Relaxed surfaces of La3ZnCrS7 (P63)

Miller indices refer to the conventional cell with roughly a = 10.3 Å, c = 6.1 Å. A slab's termination, or an adsorbate's site, needn't be the most stable one. Unless it was free, the lattice is the bulk crystal's, which may come from another functional.

A (10-11) slab (6 Cr, 18 La, 42 S and 6 Zn atoms, net moment 2 μB), relaxed in r2SCAN with the first 34 atoms held:
72
Lattice="10.2146 0 0 5.1073 10.7786 0 0 0 31.3319" pbc="T T F"
Zn 5.107 9.144 12.521
La 9.724 9.855 12.675
S 11.966 4.9 12.874
S 3.095 1.414 13.05
S 4.75 6.89 12.989
S 8.701 4.561 13.11
S 6.762 0.906 13.403
Zn 5.107 2.544 13.363
Cr 10.215 6.367 13.693
La 10.705 2.442 14.084
S 11.728 8.206 14.324
S 5.107 10.442 14.386
S 8.463 7.867 14.56
S 5.107 3.842 15.228
La 3.228 5.963 15.385
La 7.476 5.266 15.87
La 12.953 10.55 15.944
S 8.56 2.49 16.052
S 10.453 5.716 16.058
Cr 10.215 8.126 16.22
S 2.012 1.982 16.406
La 6.986 9.853 16.429
S 9.976 10.57 16.431
S 5.465 7.284 16.467
Zn 10.215 1.884 17.575
La 4.617 2.595 17.729
S 11.966 8.418 17.928
S 14.964 10.409 18.043
S 3.095 4.932 18.104
S 8.701 8.08 18.164
Zn 5.107 6.063 18.417
S 6.762 4.424 18.458
Cr 10.215 9.885 18.747
La 10.705 5.961 19.139
S 1.625 1.385 8.1
S 8.758 1.226 8.201
Cr 10.218 2.742 9.032
La 5.332 9.816 9.147
S 5.085 7.012 9.161
S 11.755 4.567 9.382
S 8.514 4.306 9.574
S 5.049 0.233 10.121
La 3.134 2.222 10.384
La 7.325 1.716 10.712
La 13.092 6.787 10.872
S 13.498 9.627 11.029
La 6.968 6.3 11.149
S 10.371 2.118 11.188
Cr 10.206 4.618 11.198
S 5.34 3.783 11.322
S 7.09 9.251 11.275
S 10.03 7.04 11.397
S 6.738 0.952 19.319
S 10.212 3.181 19.455
S 3.217 0.557 19.566
S 5.149 7.373 20.269
La 13.444 9.471 20.403
La 7.753 3.261 20.903
Cr 5.071 0.824 21.014
La 7.587 8.739 20.987
S 8.519 5.983 21.131
S 10.495 9.255 21.058
La 1.825 2.521 21.455
S 12.172 5.438 21.605
S 5.558 10.763 21.693
S 4.873 3.043 21.852
Zn 10.105 5.115 22.459
La 4.593 6.113 22.636
S 9.706 3.036 23.08
S 13.296 8.393 23.133
Zn 5.126 9.237 23.298
S 6.748 7.737 23.571

A (10-10) slab (4 Cr, 12 La, 28 S and 4 Zn atoms), relaxed in r2SCAN:
48
Lattice="6.1584 0 0 0 10.2146 0 0 0 33.1191" pbc="T T F"
S 4.613 3.222 7.884
S 4.77 8.018 8.427
La 5.738 5.444 8.797
S 1.854 0.039 9.022
Zn 5.918 9.689 9.399
La 3.164 2.346 9.982
S 3.347 5.371 10.331
La 3.043 8.379 10.733
S 0.411 3.599 10.981
S 4.789 0.345 11.193
S 0.353 6.829 11.413
Cr 1.859 5.106 12.185
Cr 4.943 5.109 12.184
S 3.47 3.327 12.887
S 1.653 9.841 12.948
S 3.452 6.627 13.312
La 0.026 1.868 13.409
S 0.346 4.846 14.056
La 6.146 7.836 14.282
S 4.822 0.007 15.061
Zn 2.549 10.202 15.069
La 3.083 4.612 15.593
S 1.643 2.004 15.814
S 1.642 8.554 16.44
S 4.721 6.764 16.679
S 4.722 3.099 17.305
La 0.004 0.492 17.526
Zn 5.628 5.116 18.05
S 1.743 5.096 18.058
La 3.067 7.483 18.837
S 3.425 0.258 19.063
La 3.105 3.235 19.71
S 0.372 8.691 19.807
S 0.391 1.776 20.232
S 4.732 5.477 20.171
Cr 1.864 10.209 20.935
Cr 4.938 10.212 20.934
S 3.432 8.488 21.706
S 1.709 4.758 21.926
S 3.49 1.505 22.138
La 6.122 6.938 22.386
S 0.268 9.947 22.787
La 0.084 2.757 23.137
Zn 2.838 5.63 23.72
S 4.932 5.064 24.097
La 2.658 9.874 24.323
S 1.689 7.301 24.692
S 1.528 1.879 25.236

A (10-11) slab (6 Cr, 18 La, 42 S and 6 Zn atoms), relaxed in r2SCAN with the first 30 atoms held:
72
Lattice="10.2146 0 0 5.1073 10.7786 0 0 0 30.4113" pbc="T T F"
S 6.762 0.906 12.193
Zn 5.107 2.544 12.153
Cr 10.215 6.367 12.483
La 10.705 2.442 12.874
S 11.728 8.206 13.114
S 5.107 10.442 13.175
S 8.463 7.867 13.35
S 5.107 3.842 14.018
La 3.228 5.963 14.175
La 7.476 5.266 14.66
La 12.953 10.55 14.734
S 8.56 2.49 14.842
S 10.453 5.716 14.848
Cr 10.215 8.126 15.01
S 2.012 1.982 15.196
La 6.986 9.853 15.219
S 9.976 10.57 15.221
S 5.465 7.284 15.257
Zn 10.215 1.884 16.365
La 4.617 2.595 16.519
S 11.966 8.418 16.718
S 14.964 10.409 16.833
S 3.095 4.932 16.894
S 8.701 8.08 16.954
S 6.762 4.424 17.248
Zn 5.107 6.063 17.207
Cr 10.215 9.885 17.537
La 10.705 5.961 17.928
S 6.621 0.946 18.168
S 10.215 3.182 18.23
S 5.138 7.075 7.954
La 5.328 9.703 8.186
S 11.964 4.578 8.266
S 8.42 4.342 8.413
S 5.069 0.494 8.806
La 3.048 2.347 9.456
La 7.374 1.965 9.664
La 13.14 6.637 9.756
S 13.428 9.6 9.8
S 10.352 2.011 9.932
Cr 10.233 4.473 9.873
La 7.092 6.271 9.981
S 7.1 9.269 10.093
S 5.278 3.866 10.198
S 10.11 6.991 10.161
La 9.894 9.797 11.223
Zn 5.033 9.079 11.365
S 11.997 4.827 11.799
S 4.879 6.846 11.825
S 8.678 4.58 11.929
S 3.156 1.259 12.015
S 3.342 0.604 18.414
S 5.184 7.433 19.062
La 13.416 9.509 19.216
La 7.862 3.212 19.756
S 10.508 9.122 19.789
La 7.598 8.827 19.899
Cr 5.129 0.648 19.985
S 8.506 6.011 19.976
S 0.336 0.065 20.422
La 1.83 2.519 20.353
S 12.233 5.489 20.35
S 4.882 3.304 20.642
Zn 10.177 5.221 21.246
La 4.608 6.276 21.463
S 6.986 0.909 21.572
S 3.561 0.511 21.911
S 9.813 3.169 21.973
S 13.272 8.45 21.981
Zn 5.075 9.387 22.104
Cr 5.21 1.873 22.318
S 6.709 7.901 22.451

A (11-21) slab (6 Cr, 18 La, 42 S and 6 Zn atoms), relaxed in r2SCAN with the first 27 atoms held:
72
Lattice="11.9274 0 0 -1.1941 11.8675 0 0 0 27.9233" pbc="T T F"
La 5.181 2.528 11.751
S 5.064 8.409 12.055
S 0.93 8.704 12.241
S 4.069 0.104 12.719
S 7.949 10.502 12.672
Cr 7.343 8.119 12.836
S 1.063 2.415 12.933
S 6.768 5.77 13.037
Zn 0.112 4.52 13.234
S 7.333 1.672 13.35
La 10.305 1.407 13.433
S 9.654 7.863 13.654
S 9.85 4.139 13.931
La 5.177 10.859 13.952
La 4.007 6.365 14.094
S 4.193 3.396 14.348
S -0.888 11.108 14.455
S 1.285 5.817 14.685
Cr 8.933 9.877 14.801
La 2.733 1.087 15.021
S 3.132 8.975 15.041
Zn 6.076 2.322 15.2
La 0.368 8.46 15.163
S 6.857 8.68 15.186
La 8.361 6.044 15.683
S 9.437 0.057 15.986
S 5.304 0.352 16.172
La 0.908 11.154 8.223
S 1.98 4.954 8.251
S -0.208 8.719 8.516
S 4.736 6.925 8.817
S 8.511 10.596 8.879
Cr 4.068 4.602 9.149
S 3.553 2.25 9.306
S 2.984 10.02 9.381
La 5.935 9.606 9.548
S 6.461 4.322 9.825
La 1.915 7.323 9.848
Zn 8.851 0.504 9.948
La 0.97 3.062 10.206
S 6.663 0.321 10.303
S -0.257 11.798 10.52
S 10.069 2.279 10.625
S 7.866 7.501 10.561
Cr 5.732 6.325 10.869
La 10.244 9.299 10.874
S -0.256 5.533 11.083
La 8.943 4.814 11.329
Zn 1.689 10.643 11.34
S 3.609 5.185 11.356
S 0.345 2.149 16.596
S 7.244 3.594 16.683
Cr 10.503 11.54 16.778
S 4.213 5.92 16.917
S 9.89 9.238 16.909
Zn 3.249 8.105 17.232
La 1.516 4.958 17.316
S 10.474 5.036 17.512
S 0.931 11.302 17.484
S 1.093 7.585 17.837
La 7.167 9.872 17.929
La 9.404 2.289 18.132
Cr 1.328 1.298 18.448
S 7.328 6.936 18.381
S 4.515 9.282 18.719
La 5.769 4.532 18.793
La 3.64 11.852 18.809
S 3.22 2.669 18.867
S 11.32 0.308 19.105
Zn 8.953 5.547 19.069
S 7.515 0.397 19.193
S 8.131 3.831 20.229

A (0001) slab (4 Cr, 12 La, 28 S and 4 Zn atoms), relaxed in r2SCAN with the first 18 atoms held:
48
Lattice="10.2146 0 0 -5.1073 8.8461 0 0 0 28.7639" pbc="T T F"
La 6.986 1.298 12.24
La 2.738 2.147 12.24
La 5.597 5.401 12.24
S -0.238 1.885 12.651
S 3.594 7.697 12.651
S -3.356 8.11 12.651
S 4.75 0.832 13.882
S 7.119 3.698 13.882
S 3.453 4.317 13.882
S 0 5.897 13.978
Cr 0 0 14.161
Zn 5.107 2.949 14.786
La -0.49 3.445 15.319
La 2.369 6.699 15.319
La -1.879 7.548 15.319
S 8.463 0.736 15.73
S 1.513 1.149 15.73
S 5.346 6.961 15.73
S 0 5.897 7.946
La -0.182 3.388 9.374
La 2.265 6.994 9.374
La -2.082 7.31 9.374
S 8.426 0.892 9.673
S 1.667 1.103 9.673
S 5.229 6.851 9.673
S 1.8 4.661 10.835
S -1.971 4.957 10.835
S 0.171 8.074 10.835
S 5.107 2.949 10.922
Cr 0 0 11.006
Zn 0 5.897 11.698
Cr 0 0 17.144
S 5.107 2.949 17.086
S 1.667 4.553 17.062
S -1.998 5.126 17.062
S 0.331 8.013 17.062
Zn 0 5.897 17.718
La 6.912 1.301 18.511
La 2.778 2.21 18.511
La 5.632 5.335 18.511
S -0.26 1.894 18.783
S 3.597 7.674 18.783
S -3.337 8.124 18.783
Cr 0 0 19.849
S 4.703 0.821 20.167
S 7.152 3.662 20.167
S 3.467 4.362 20.167
Zn 5.107 2.949 20.71

A (20-21) slab (6 Cr, 18 La, 42 S and 6 Zn atoms), relaxed in r2SCAN with the first 28 atoms held:
72
Lattice="10.2146 0 0 5.1073 15.1643 0 0 0 27.4945" pbc="T T F"
S 5.107 7.182 12.024
S 5.465 10.84 12.045
La 7.476 8.739 12.155
S 10.453 9.226 12.182
S 14.964 14.312 12.49
S 10.215 2.961 12.623
S 11.966 12.397 13.045
S 6.621 0.833 13.31
S 8.56 6.182 13.252
Cr 10.215 14.053 13.328
S 8.701 12.156 13.38
S 3.356 0.592 13.645
S 2.012 5.821 13.755
La 7.845 3.582 14.056
Zn 5.107 10.339 14.291
S 3.095 9.169 14.372
S 4.869 3.764 14.508
La 1.879 3.087 14.745
La 4.617 6.841 14.798
Zn 10.215 6.118 14.89
S 6.762 8.807 14.875
La 10.705 10.483 15.005
Cr 5.107 1.39 15.124
La 13.443 14.236 15.057
S 0.357 0.678 15.637
S 5.107 12.184 15.616
La 7.476 13.741 15.747
S 10.453 14.228 15.774
La 0.262 0.287 8.094
S 5.089 12.975 8.865
S 8.419 0.993 9.572
S 12.054 7.55 9.691
S 11.807 11.039 9.782
S 8.745 7.338 9.936
Cr 10.26 9.052 9.92
S 1.981 0.694 10.048
S 8.524 10.774 10.077
La 13.047 13.51 10.601
S 2.991 3.985 10.844
S 10.038 13.959 10.883
La 7.04 13.066 11.055
Zn 10.122 1.104 11.308
La 4.636 1.799 11.275
S 6.669 3.694 11.332
Zn 4.895 5.058 11.315
La 10.685 5.635 11.32
La 3.106 9.22 11.527
Cr 10.232 11.574 11.494
S 9.945 4.174 16.19
S 10.142 7.949 16.261
S 6.851 2.249 16.598
Cr 5.105 3.802 16.906
S 6.661 5.805 16.92
S 8.541 11.185 16.856
S 3.553 2 16.953
S 3.265 5.605 17.183
La 7.694 8.61 17.57
S 12.186 10.676 17.561
Zn 10.226 0.129 17.926
S 13.296 14.155 17.937
La 4.561 11.994 18.299
Zn 10.105 10.769 18.409
La 8.409 3.809 18.504
Cr 5.046 6.187 18.463
La 11.83 7.902 18.472
S 6.722 13.695 18.483
S 4.875 8.44 18.714
La 2.194 3.508 18.962
S 5.265 4.073 19.345
S 10.21 1.927 19.395
S 10.586 5.508 19.492
S 9.57 9.048 19.728

A (21-31) slab (8 Cr, 24 La, 56 S and 8 Zn atoms), relaxed in r2SCAN with the first 37 atoms held:
96
Lattice="11.9274 0 0 -1.9856 15.8776 0 0 0 27.9932" pbc="T T F"
Cr 7.764 5.735 11.914
La 2.811 8.087 11.929
S 8.25 8.14 12.144
S 7.685 13.802 12.128
S 10.044 5.002 12.309
S -1.285 11.628 12.317
La 3.566 12.647 12.403
S 0.048 8.037 12.456
S 5.16 9.989 12.498
S 2.25 5.226 12.575
S 3.484 1.772 12.806
La 7.921 11.118 12.94
S 4.555 15.339 12.903
Cr 6.174 7.925 13.383
La 4.821 4.188 13.462
S -1.103 15.029 13.697
La 9.175 2.66 13.999
Zn 8.635 14.391 14.171
S 0.221 2.614 14.273
S 7.158 5.903 14.296
La 9.931 7.22 14.473
S 2.274 10.89 14.486
Zn 1.478 4.536 14.661
S 4.068 7.752 14.65
Cr 4.584 10.115 14.852
La -0.368 12.467 14.868
S 6.491 2.304 15.066
S 5.07 12.519 15.082
S 6.864 9.381 15.247
S 9.448 0.13 15.255
La 2.372 1.149 15.342
S 8.796 12.417 15.395
S 1.98 14.368 15.436
S -0.93 9.606 15.513
S 0.304 6.152 15.745
S 3.361 3.841 15.841
La 4.741 15.498 15.879
S 5.573 6.141 7.72
S 4.573 9.606 8.237
La 1.791 9.593 8.313
S 8.743 2.112 8.672
S 8.416 15.016 8.836
Zn 3.73 5.703 8.891
La 6.258 3.72 9.028
S -0.919 9.166 8.989
La 1.851 14.911 8.964
Cr 10.957 1.336 9.174
S -0.432 3.785 9.278
S 1.988 7.072 9.301
Zn 5.514 11.398 9.275
S 1.379 0.577 9.414
La 6.768 8.213 9.467
S 5.525 0.889 9.632
S 8.461 5.658 9.59
S 4.333 13.318 9.567
S 3.613 3.663 9.75
S 7.575 10.876 9.929
La -0.722 6.594 10.176
Cr 9.436 3.548 10.447
La 6.108 15.571 10.388
S 1.988 10.64 10.754
Zn -0.267 9.942 11.137
La -1.716 14.275 11.073
S 10.378 1.508 11.414
S 1.333 14.145 11.427
La 1.253 2.811 11.467
S 5.453 6.555 11.504
S 7.271 3.396 11.708
Zn 4.727 0.209 11.83
Cr 3.026 12.279 16.366
S 9.607 3.53 16.657
La 1.622 8.649 16.732
La 5.877 7.032 16.928
Zn 7.353 2.929 17.188
S 8.851 7.01 17.188
S 4.12 10.252 17.214
S -0.99 15.238 17.238
La 6.703 11.871 17.419
S 0.877 12.051 17.537
Zn 10.076 8.982 17.628
La 10.26 0.91 17.819
Cr 1.502 14.387 17.809
S 3.87 0.957 17.972
La 11.036 5.521 18.128
S 3.762 13.692 18.073
S 3.348 6.701 18.172
S 7.589 0.94 18.299
S 6.219 4.597 18.269
La 3.563 3.995 18.543
S 8.768 10.533 18.72
S 7.871 14.051 18.729
La -1.587 12.861 18.846
Cr 1.88 0.586 18.941
S 0.787 2.681 18.88
S -0.06 8.082 18.861
S 0.48 14.568 20.03
